Relaxed structures from a DFT study of the reaction SiH4(g) → SiH3* + H* (dissociative adsorption; SiH3 goes to the Ga adatom and H to the Ga rest atom) at an adatom and the nearest rest atom (bare Ga and bare Ga) on clean GaN(0001)-2×2 with Ga adatoms

They can include metastable forms and reference structures, such as a clean host or a free molecule. Learned potentials proposed many of the starting structures, and made any amorphous part.

A slab (B3F9Ga51H13N48Si), relaxed in r2SCAN+rVV10 with the first 45 atoms held:
125
Lattice="11.0051 0 0 -5.5026 9.5307 0 0 0 27.5" pbc="T T F"
F 3.091 1.156 6
F 8.459 2.099 6
F -0.544 3.099 6
F -2.412 4.332 6
F 2.956 5.276 6
F 4.958 6.276 6
F 3.091 7.509 6
F -2.546 8.453 6
F -0.544 9.453 6
B 3.668 0 6.457
B -1.834 3.177 6.457
B 3.668 6.354 6.457
H 9.171 0 6.987
H 0.917 1.588 6.987
H 6.42 1.588 6.987
H 3.668 3.177 6.987
H 0.917 4.765 6.987
H 6.42 4.765 6.987
H -1.834 6.354 6.987
H -4.585 7.942 6.987
H 0.917 7.942 6.987
N 3.668 0 7.997
N 9.171 0 7.997
N 0.917 1.588 7.997
N 6.42 1.588 7.997
N -1.834 3.177 7.997
N 3.668 3.177 7.997
N 0.917 4.765 7.997
N 6.42 4.765 7.997
N -1.834 6.354 7.997
N 3.668 6.354 7.997
N -4.585 7.942 7.997
N 0.917 7.942 7.997
Ga 1.834 0 8.635
Ga 7.337 0 8.635
Ga -0.917 1.588 8.635
Ga 4.586 1.588 8.635
Ga 1.834 3.177 8.635
Ga 7.337 3.177 8.635
Ga -0.917 4.765 8.635
Ga 4.585 4.765 8.635
Ga -3.668 6.354 8.635
Ga 1.834 6.354 8.635
Ga -0.917 7.942 8.635
Ga 4.585 7.942 8.635
N 1.825 0.005 10.577
N -0.908 1.583 10.577
N 4.588 1.595 10.577
N 1.832 3.173 10.569
N 7.328 3.182 10.579
N -0.914 4.771 10.577
N 4.594 4.76 10.579
N 7.334 6.35 10.571
N 1.825 6.358 10.579
N -0.908 7.938 10.579
N 4.589 7.949 10.577
N 1.832 9.526 10.571
Ga 9.172 0.004 11.224
Ga 0.917 1.587 11.25
Ga 6.421 1.59 11.222
Ga 3.667 3.179 11.224
Ga 9.171 3.174 11.208
Ga 0.919 4.765 11.224
Ga 6.419 4.764 11.249
Ga -1.834 6.356 11.222
Ga 3.668 6.352 11.205
Ga -4.583 7.945 11.224
Ga 0.917 7.941 11.249
Ga -1.837 9.529 11.208
N 9.171 3.17 13.148
N 3.666 6.349 13.146
N -1.84 9.527 13.148
N 9.169 0.008 13.157
N 0.918 1.589 13.208
N 6.426 1.587 13.156
N 3.661 3.181 13.157
N 0.924 4.761 13.157
N 6.42 4.766 13.215
N -1.838 6.359 13.156
N -4.578 7.944 13.157
N 0.918 7.943 13.215
Ga 7.354 0.027 13.824
Ga 4.583 1.587 13.796
Ga 10.067 1.59 13.832
Ga 1.844 3.194 13.837
Ga 7.356 3.15 13.818
Ga -0.917 4.763 13.796
Ga 4.553 4.765 13.818
Ga 1.851 6.325 13.818
Ga -3.654 6.382 13.824
Ga -0.95 7.946 13.818
Ga 4.585 7.942 13.796
Ga -3.657 9.514 13.832
N 4.585 1.588 15.669
N -0.917 4.764 15.669
N 4.585 7.942 15.669
N 7.351 0.024 15.795
N 10.063 1.588 15.795
N 1.846 3.197 15.798
N 7.351 3.152 15.791
N 4.556 4.765 15.791
N 1.849 6.328 15.791
N -3.655 6.378 15.795
N -0.946 7.942 15.791
N -3.656 9.509 15.795
Ga 6.419 4.764 16.106
Ga 0.916 7.941 16.106
Ga 0.917 1.587 16.205
Ga 3.678 0.022 16.541
Ga 6.396 1.588 16.541
Ga -1.82 3.196 16.54
Ga 3.679 3.155 16.54
Ga 0.893 4.763 16.54
Ga -1.822 6.333 16.541
Ga 3.68 6.374 16.541
Ga 6.395 7.945 16.54
Ga 3.683 9.511 16.54
H 0.919 1.585 18.068
Ga 4.597 1.589 18.191
Ga -0.923 4.775 18.191
Ga 4.58 7.932 18.191
Si 0.914 1.588 19.579
H 1.615 0.358 20.001
H -0.504 1.595 19.994
H 1.627 2.811 19.998

A slab (B3F9Ga51H13N48Si), relaxed in r2SCAN+rVV10 with the first 45 atoms held:
125
Lattice="11.0051 0 0 -5.5026 9.5307 0 0 0 27.5" pbc="T T F"
F 3.091 1.156 6
F 8.459 2.099 6
F -0.544 3.099 6
F -2.412 4.332 6
F 2.956 5.276 6
F 4.958 6.276 6
F 3.091 7.509 6
F -2.546 8.453 6
F -0.544 9.453 6
B 3.668 0 6.457
B -1.834 3.177 6.457
B 3.668 6.354 6.457
H 9.171 0 6.987
H 0.917 1.588 6.987
H 6.42 1.588 6.987
H 3.668 3.177 6.987
H 0.917 4.765 6.987
H 6.42 4.765 6.987
H -1.834 6.354 6.987
H -4.585 7.942 6.987
H 0.917 7.942 6.987
N 3.668 0 7.997
N 9.171 0 7.997
N 0.917 1.588 7.997
N 6.42 1.588 7.997
N -1.834 3.177 7.997
N 3.668 3.177 7.997
N 0.917 4.765 7.997
N 6.42 4.765 7.997
N -1.834 6.354 7.997
N 3.668 6.354 7.997
N -4.585 7.942 7.997
N 0.917 7.942 7.997
Ga 1.834 0 8.635
Ga 7.337 0 8.635
Ga -0.917 1.588 8.635
Ga 4.586 1.588 8.635
Ga 1.834 3.177 8.635
Ga 7.337 3.177 8.635
Ga -0.917 4.765 8.635
Ga 4.585 4.765 8.635
Ga -3.668 6.354 8.635
Ga 1.834 6.354 8.635
Ga -0.917 7.942 8.635
Ga 4.585 7.942 8.635
N 1.825 0.005 10.577
N -0.908 1.583 10.577
N 4.588 1.595 10.577
N 1.832 3.173 10.569
N 7.328 3.182 10.579
N -0.914 4.771 10.577
N 4.594 4.76 10.579
N 7.334 6.35 10.571
N 1.825 6.358 10.579
N -0.908 7.937 10.579
N 4.589 7.949 10.577
N 1.832 9.526 10.571
Ga 9.172 0.004 11.224
Ga 0.917 1.587 11.249
Ga 6.421 1.59 11.222
Ga 3.667 3.179 11.224
Ga 9.171 3.174 11.208
Ga 0.92 4.765 11.224
Ga 6.419 4.764 11.249
Ga -1.834 6.356 11.222
Ga 3.668 6.352 11.205
Ga -4.583 7.945 11.224
Ga 0.917 7.941 11.249
Ga -1.837 9.529 11.208
N 9.171 3.17 13.148
N 3.666 6.35 13.146
N -1.84 9.527 13.148
N 9.169 0.008 13.157
N 0.918 1.59 13.208
N 6.426 1.587 13.156
N 3.661 3.181 13.157
N 0.924 4.761 13.157
N 6.42 4.766 13.215
N -1.838 6.359 13.155
N -4.578 7.944 13.157
N 0.918 7.943 13.215
Ga 7.354 0.027 13.824
Ga 4.583 1.587 13.796
Ga 10.067 1.59 13.831
Ga 1.844 3.194 13.837
Ga 7.356 3.15 13.818
Ga -0.917 4.763 13.796
Ga 4.553 4.766 13.818
Ga 1.85 6.326 13.818
Ga -3.654 6.382 13.824
Ga -0.95 7.946 13.818
Ga 4.585 7.942 13.796
Ga -3.657 9.514 13.831
N 4.585 1.588 15.669
N -0.918 4.765 15.669
N 4.585 7.942 15.669
N 7.351 0.024 15.795
N 10.064 1.589 15.794
N 1.846 3.197 15.798
N 7.352 3.152 15.791
N 4.556 4.766 15.791
N 1.849 6.328 15.791
N -3.654 6.378 15.795
N -0.946 7.943 15.791
N -3.656 9.509 15.794
Ga 6.419 4.764 16.105
Ga 0.917 7.941 16.106
Ga 0.917 1.588 16.204
Ga 3.678 0.022 16.539
Ga 6.396 1.589 16.54
Ga -1.82 3.196 16.54
Ga 3.679 3.155 16.54
Ga 0.893 4.763 16.539
Ga -1.822 6.333 16.54
Ga 3.68 6.374 16.541
Ga 6.396 7.945 16.539
Ga 3.683 9.511 16.539
H 0.912 1.579 18.066
Ga 4.597 1.589 18.19
Ga -0.923 4.775 18.19
Ga 4.58 7.932 18.19
Si 0.919 1.593 19.578
H 1.604 0.355 20.003
H -0.496 1.625 20.002
H 1.654 2.808 19.984

A slab (B3F9Ga51H13N48Si), relaxed in r2SCAN+rVV10 with the first 45 atoms held:
125
Lattice="11.0051 0 0 -5.5026 9.5307 0 0 0 27.5" pbc="T T F"
F 3.091 1.156 6
F 8.459 2.099 6
F -0.544 3.099 6
F -2.412 4.332 6
F 2.956 5.276 6
F 4.958 6.276 6
F 3.091 7.509 6
F -2.546 8.453 6
F -0.544 9.453 6
B 3.668 0 6.457
B -1.834 3.177 6.457
B 3.668 6.354 6.457
H 9.171 0 6.987
H 0.917 1.588 6.987
H 6.42 1.588 6.987
H 3.668 3.177 6.987
H 0.917 4.765 6.987
H 6.42 4.765 6.987
H -1.834 6.354 6.987
H -4.585 7.942 6.987
H 0.917 7.942 6.987
N 3.668 0 7.997
N 9.171 0 7.997
N 0.917 1.588 7.997
N 6.42 1.588 7.997
N -1.834 3.177 7.997
N 3.668 3.177 7.997
N 0.917 4.765 7.997
N 6.42 4.765 7.997
N -1.834 6.354 7.997
N 3.668 6.354 7.997
N -4.585 7.942 7.997
N 0.917 7.942 7.997
Ga 1.834 0 8.635
Ga 7.337 0 8.635
Ga -0.917 1.588 8.635
Ga 4.586 1.588 8.635
Ga 1.834 3.177 8.635
Ga 7.337 3.177 8.635
Ga -0.917 4.765 8.635
Ga 4.585 4.765 8.635
Ga -3.668 6.354 8.635
Ga 1.834 6.354 8.635
Ga -0.917 7.942 8.635
Ga 4.585 7.942 8.635
N 1.825 0.005 10.577
N -0.908 1.583 10.577
N 4.588 1.595 10.577
N 1.832 3.173 10.569
N 7.328 3.182 10.579
N -0.914 4.771 10.577
N 4.594 4.76 10.579
N 7.334 6.35 10.571
N 1.825 6.358 10.579
N -0.908 7.937 10.579
N 4.589 7.949 10.577
N 1.832 9.526 10.571
Ga 9.172 0.004 11.224
Ga 0.917 1.587 11.249
Ga 6.421 1.59 11.222
Ga 3.667 3.179 11.224
Ga 9.171 3.174 11.208
Ga 0.92 4.765 11.224
Ga 6.419 4.764 11.249
Ga -1.834 6.356 11.222
Ga 3.668 6.352 11.205
Ga -4.583 7.945 11.224
Ga 0.917 7.941 11.249
Ga -1.837 9.529 11.208
N 9.171 3.17 13.148
N 3.666 6.349 13.146
N -1.84 9.527 13.148
N 9.169 0.008 13.157
N 0.918 1.589 13.208
N 6.426 1.587 13.156
N 3.661 3.181 13.157
N 0.924 4.761 13.157
N 6.42 4.767 13.215
N -1.838 6.359 13.156
N -4.578 7.944 13.157
N 0.918 7.943 13.215
Ga 7.354 0.027 13.824
Ga 4.583 1.587 13.795
Ga 10.068 1.59 13.831
Ga 1.844 3.194 13.836
Ga 7.356 3.15 13.818
Ga -0.917 4.763 13.796
Ga 4.553 4.765 13.818
Ga 1.851 6.326 13.818
Ga -3.654 6.382 13.824
Ga -0.95 7.945 13.819
Ga 4.585 7.942 13.795
Ga -3.657 9.514 13.831
N 4.585 1.587 15.669
N -0.918 4.765 15.67
N 4.585 7.941 15.668
N 7.351 0.024 15.795
N 10.064 1.588 15.794
N 1.846 3.197 15.798
N 7.351 3.152 15.791
N 4.556 4.765 15.79
N 1.849 6.328 15.791
N -3.654 6.378 15.795
N -0.946 7.942 15.791
N -3.656 9.509 15.795
Ga 6.419 4.764 16.106
Ga 0.917 7.941 16.106
Ga 0.917 1.587 16.205
Ga 3.678 0.021 16.54
Ga 6.395 1.589 16.538
Ga -1.821 3.196 16.539
Ga 3.679 3.155 16.54
Ga 0.893 4.763 16.538
Ga -1.822 6.334 16.544
Ga 3.681 6.374 16.539
Ga 6.395 7.945 16.54
Ga 3.683 9.511 16.539
H 0.91 1.6 18.068
Ga 4.597 1.588 18.19
Ga -0.92 4.773 18.191
Ga 4.578 7.933 18.19
Si 0.927 1.576 19.579
H 1.637 0.343 19.973
H -0.486 1.574 20.012
H 1.641 2.796 20.009

A slab (B3F9Ga51H13N48Si), relaxed in r2SCAN+rVV10 with the first 45 atoms held:
125
Lattice="11.0051 0 0 -5.5026 9.5307 0 0 0 27.5" pbc="T T F"
F 3.091 1.156 6
F 8.459 2.099 6
F -0.544 3.099 6
F -2.412 4.332 6
F 2.956 5.276 6
F 4.958 6.276 6
F 3.091 7.509 6
F -2.546 8.453 6
F -0.544 9.453 6
B 3.668 0 6.457
B -1.834 3.177 6.457
B 3.668 6.354 6.457
H 9.171 0 6.987
H 0.917 1.588 6.987
H 6.42 1.588 6.987
H 3.668 3.177 6.987
H 0.917 4.765 6.987
H 6.42 4.765 6.987
H -1.834 6.354 6.987
H -4.585 7.942 6.987
H 0.917 7.942 6.987
N 3.668 0 7.997
N 9.171 0 7.997
N 0.917 1.588 7.997
N 6.42 1.588 7.997
N -1.834 3.177 7.997
N 3.668 3.177 7.997
N 0.917 4.765 7.997
N 6.42 4.765 7.997
N -1.834 6.354 7.997
N 3.668 6.354 7.997
N -4.585 7.942 7.997
N 0.917 7.942 7.997
Ga 1.834 0 8.635
Ga 7.337 0 8.635
Ga -0.917 1.588 8.635
Ga 4.586 1.588 8.635
Ga 1.834 3.177 8.635
Ga 7.337 3.177 8.635
Ga -0.917 4.765 8.635
Ga 4.585 4.765 8.635
Ga -3.668 6.354 8.635
Ga 1.834 6.354 8.635
Ga -0.917 7.942 8.635
Ga 4.585 7.942 8.635
N 1.827 0.005 10.575
N -0.908 1.583 10.572
N 4.586 1.595 10.582
N 1.831 3.172 10.566
N 7.33 3.181 10.581
N -0.914 4.77 10.576
N 4.594 4.757 10.58
N 1.824 6.356 10.578
N 7.333 6.351 10.571
N -0.91 7.941 10.582
N 4.59 7.95 10.576
N 1.834 9.527 10.572
Ga 3.661 0.001 11.217
Ga 9.178 0.008 11.227
Ga 0.914 1.587 11.248
Ga 6.421 1.59 11.219
Ga -1.83 3.169 11.212
Ga 3.661 3.179 11.228
Ga 0.919 4.76 11.224
Ga 6.42 4.764 11.247
Ga -1.833 6.355 11.218
Ga 3.669 6.353 11.2
Ga -4.582 7.95 11.226
Ga 0.918 7.939 11.243
N 3.668 6.348 13.139
N 3.656 0.003 13.169
N 9.177 0.013 13.158
N 0.911 1.588 13.189
N 6.427 1.587 13.16
N 3.65 3.18 13.168
N 9.177 3.163 13.151
N 0.922 4.751 13.154
N 6.422 4.767 13.215
N -1.838 6.361 13.151
N 0.921 7.938 13.21
N -4.577 7.954 13.157
Ga 7.365 0.019 13.806
Ga 4.587 1.598 13.778
Ga 7.367 3.153 13.809
Ga -0.919 4.761 13.792
Ga 4.552 4.767 13.806
Ga 1.853 6.311 13.807
Ga -3.653 6.393 13.817
Ga -0.945 7.941 13.802
Ga 4.585 7.941 13.792
Ga 1.816 0.008 13.861
Ga -0.914 1.589 13.876
Ga 1.815 3.17 13.863
N 4.592 1.594 15.693
N -0.929 4.773 15.661
N 4.586 7.932 15.661
N 1.83 0.002 15.808
N 7.358 0.002 15.781
N 10.079 1.586 15.809
N 7.347 3.148 15.79
N 1.808 3.177 15.798
N 4.558 4.757 15.787
N 1.855 6.313 15.775
N -3.654 6.382 15.783
N -0.933 7.945 15.791
Ga 6.425 4.772 16.087
Ga 0.933 7.916 16.09
Ga 3.661 0.027 16.353
Ga 3.611 3.174 16.445
Ga 6.439 1.557 16.473
Ga -1.803 3.186 16.532
Ga 0.882 4.755 16.528
Ga 3.68 6.375 16.55
Ga 6.394 7.953 16.534
Ga 3.708 9.515 16.533
Ga 0.894 1.591 16.6
Ga -1.831 6.327 16.555
H 3.9 0.312 18.009
Ga 4.757 1.915 18.213
Ga -0.916 4.764 18.193
Ga 4.584 7.938 18.192
Si 0.967 1.596 19.012
H 1.77 0.454 19.539
H -0.387 1.488 19.622
H 1.595 2.833 19.559

A slab (B3F9Ga51H13N48Si), relaxed in r2SCAN+rVV10 with the first 45 atoms held:
125
Lattice="11.0051 0 0 -5.5026 9.5307 0 0 0 27.5" pbc="T T F"
F 3.091 1.156 6
F 8.459 2.099 6
F -0.544 3.099 6
F -2.412 4.332 6
F 2.956 5.276 6
F 4.958 6.276 6
F 3.091 7.509 6
F -2.546 8.453 6
F -0.544 9.453 6
B 3.668 0 6.457
B -1.834 3.177 6.457
B 3.668 6.354 6.457
H 9.171 0 6.987
H 0.917 1.588 6.987
H 6.42 1.588 6.987
H 3.668 3.177 6.987
H 0.917 4.765 6.987
H 6.42 4.765 6.987
H -1.834 6.354 6.987
H -4.585 7.942 6.987
H 0.917 7.942 6.987
N 3.668 0 7.997
N 9.171 0 7.997
N 0.917 1.588 7.997
N 6.42 1.588 7.997
N -1.834 3.177 7.997
N 3.668 3.177 7.997
N 0.917 4.765 7.997
N 6.42 4.765 7.997
N -1.834 6.354 7.997
N 3.668 6.354 7.997
N -4.585 7.942 7.997
N 0.917 7.942 7.997
Ga 1.834 0 8.635
Ga 7.337 0 8.635
Ga -0.917 1.588 8.635
Ga 4.586 1.588 8.635
Ga 1.834 3.177 8.635
Ga 7.337 3.177 8.635
Ga -0.917 4.765 8.635
Ga 4.585 4.765 8.635
Ga -3.668 6.354 8.635
Ga 1.834 6.354 8.635
Ga -0.917 7.942 8.635
Ga 4.585 7.942 8.635
N 1.825 0.005 10.575
N -0.908 1.584 10.573
N 4.587 1.594 10.58
N 1.833 3.172 10.566
N 7.33 3.18 10.581
N -0.914 4.768 10.576
N 4.594 4.757 10.581
N 1.824 6.356 10.578
N 7.333 6.352 10.57
N -0.91 7.941 10.58
N 4.589 7.951 10.576
N 1.833 9.529 10.573
Ga 3.66 0.001 11.213
Ga 9.177 0.009 11.229
Ga 0.914 1.588 11.25
Ga 6.418 1.59 11.224
Ga -1.831 3.169 11.214
Ga 3.663 3.177 11.23
Ga 0.92 4.759 11.224
Ga 6.422 4.765 11.244
Ga -1.832 6.354 11.215
Ga 3.669 6.354 11.199
Ga -4.583 7.95 11.225
Ga 0.918 7.941 11.244
N 3.669 6.349 13.138
N -1.836 6.358 13.147
N 3.653 0.001 13.16
N 9.176 0.014 13.162
N 0.912 1.59 13.192
N 6.421 1.589 13.166
N 3.655 3.176 13.17
N 9.175 3.163 13.155
N 0.924 4.75 13.155
N 6.427 4.769 13.211
N 0.921 7.942 13.21
N -4.581 7.953 13.156
Ga 7.363 0.024 13.81
Ga 4.579 1.586 13.795
Ga 7.364 3.154 13.81
Ga -0.916 4.761 13.793
Ga 4.557 4.768 13.799
Ga 1.852 6.313 13.802
Ga -3.65 6.395 13.811
Ga -0.95 7.942 13.798
Ga 4.583 7.942 13.794
Ga 1.82 0.005 13.856
Ga -0.914 1.591 13.876
Ga 1.823 3.172 13.864
N 4.575 1.595 15.713
N -0.92 4.768 15.664
N 4.574 7.936 15.668
N 7.342 0.028 15.787
N 10.08 1.59 15.813
N 1.839 3.178 15.797
N 7.348 3.164 15.8
N 4.572 4.765 15.77
N 1.85 6.322 15.769
N -3.646 6.392 15.78
N -0.943 7.946 15.773
N -3.687 9.525 15.797
Ga 6.431 4.79 16.081
Ga 0.924 7.928 16.073
Ga 3.62 0.002 16.434
Ga 3.66 3.164 16.445
Ga 6.412 1.609 16.48
Ga -1.799 3.188 16.543
Ga 0.898 4.75 16.518
Ga -1.82 6.333 16.548
Ga 3.673 6.37 16.543
Ga 6.389 7.951 16.529
Ga 3.69 9.525 16.528
Ga 0.906 1.594 16.551
H 1.01 1.599 18.103
Ga -0.9 4.773 18.188
Ga 4.579 7.948 18.188
Ga 4.884 0.974 18.305
Si 3.836 3.423 18.909
H 4.915 4.349 19.341
H 2.561 3.75 19.591
H 4.234 2.125 19.678

A slab (B3F9Ga51H13N48Si), relaxed in r2SCAN+rVV10 with the first 45 atoms held:
125
Lattice="11.0051 0 0 -5.5026 9.5307 0 0 0 27.5" pbc="T T F"
F 3.091 1.156 6
F 8.459 2.099 6
F -0.544 3.099 6
F -2.412 4.332 6
F 2.956 5.276 6
F 4.958 6.276 6
F 3.091 7.509 6
F -2.546 8.453 6
F -0.544 9.453 6
B 3.668 0 6.457
B -1.834 3.177 6.457
B 3.668 6.354 6.457
H 9.171 0 6.987
H 0.917 1.588 6.987
H 6.42 1.588 6.987
H 3.668 3.177 6.987
H 0.917 4.765 6.987
H 6.42 4.765 6.987
H -1.834 6.354 6.987
H -4.585 7.942 6.987
H 0.917 7.942 6.987
N 3.668 0 7.997
N 9.171 0 7.997
N 0.917 1.588 7.997
N 6.42 1.588 7.997
N -1.834 3.177 7.997
N 3.668 3.177 7.997
N 0.917 4.765 7.997
N 6.42 4.765 7.997
N -1.834 6.354 7.997
N 3.668 6.354 7.997
N -4.585 7.942 7.997
N 0.917 7.942 7.997
Ga 1.834 0 8.635
Ga 7.337 0 8.635
Ga -0.917 1.588 8.635
Ga 4.586 1.588 8.635
Ga 1.834 3.177 8.635
Ga 7.337 3.177 8.635
Ga -0.917 4.765 8.635
Ga 4.585 4.765 8.635
Ga -3.668 6.354 8.635
Ga 1.834 6.354 8.635
Ga -0.917 7.942 8.635
Ga 4.585 7.942 8.635
N 1.827 0.006 10.575
N -0.908 1.583 10.573
N 4.587 1.595 10.58
N 1.832 3.172 10.567
N 7.329 3.179 10.582
N -0.914 4.768 10.576
N 4.593 4.757 10.58
N 1.824 6.356 10.578
N 7.333 6.351 10.57
N -0.909 7.94 10.581
N 4.589 7.952 10.576
N 1.833 9.528 10.573
Ga 3.661 0.001 11.214
Ga 9.176 0.009 11.23
Ga 0.914 1.587 11.249
Ga 6.418 1.589 11.224
Ga -1.83 3.169 11.213
Ga 3.661 3.177 11.23
Ga 0.919 4.76 11.225
Ga 6.42 4.764 11.243
Ga -1.833 6.354 11.215
Ga 3.669 6.354 11.198
Ga 0.919 7.941 11.244
Ga -4.583 7.951 11.224
N -1.836 6.359 13.146
N 3.668 6.35 13.137
N 3.657 0.002 13.16
N 9.173 0.015 13.164
N 0.913 1.589 13.192
N 6.421 1.586 13.166
N 3.651 3.177 13.17
N 9.177 3.162 13.153
N 0.922 4.752 13.156
N 6.423 4.768 13.21
N 0.925 7.941 13.21
N -4.578 7.955 13.155
Ga 7.362 0.023 13.816
Ga 4.579 1.588 13.796
Ga 7.365 3.152 13.805
Ga -0.919 4.762 13.793
Ga 4.553 4.769 13.797
Ga 1.854 6.313 13.805
Ga -3.652 6.394 13.807
Ga -0.945 7.943 13.796
Ga 4.586 7.944 13.792
Ga 1.826 0.005 13.859
Ga -0.913 1.589 13.876
Ga 1.818 3.172 13.86
N 4.575 1.581 15.715
N -0.928 4.771 15.668
N 4.582 7.939 15.664
N 7.347 0.012 15.803
N 10.081 1.587 15.813
N 7.343 3.149 15.784
N 1.814 3.182 15.8
N 4.56 4.762 15.773
N 1.857 6.315 15.774
N -3.653 6.385 15.772
N -0.93 7.942 15.765
N -3.662 9.528 15.795
Ga 6.426 4.777 16.072
Ga 0.929 7.915 16.08
Ga 3.661 0.01 16.444
Ga 3.62 3.175 16.433
Ga 6.412 1.569 16.482
Ga -1.811 3.184 16.528
Ga 0.887 4.758 16.528
Ga -1.829 6.339 16.539
Ga 3.683 6.375 16.547
Ga 6.399 7.958 16.517
Ga 3.704 9.52 16.543
Ga 0.907 1.581 16.552
H 1.011 1.57 18.104
Ga -0.924 4.763 18.187
Ga 4.602 7.936 18.187
Ga 4.878 2.2 18.306
Si -1.617 9.257 18.903
H -0.489 8.372 19.295
H -2.863 8.85 19.596
H 4.232 1.03 19.685
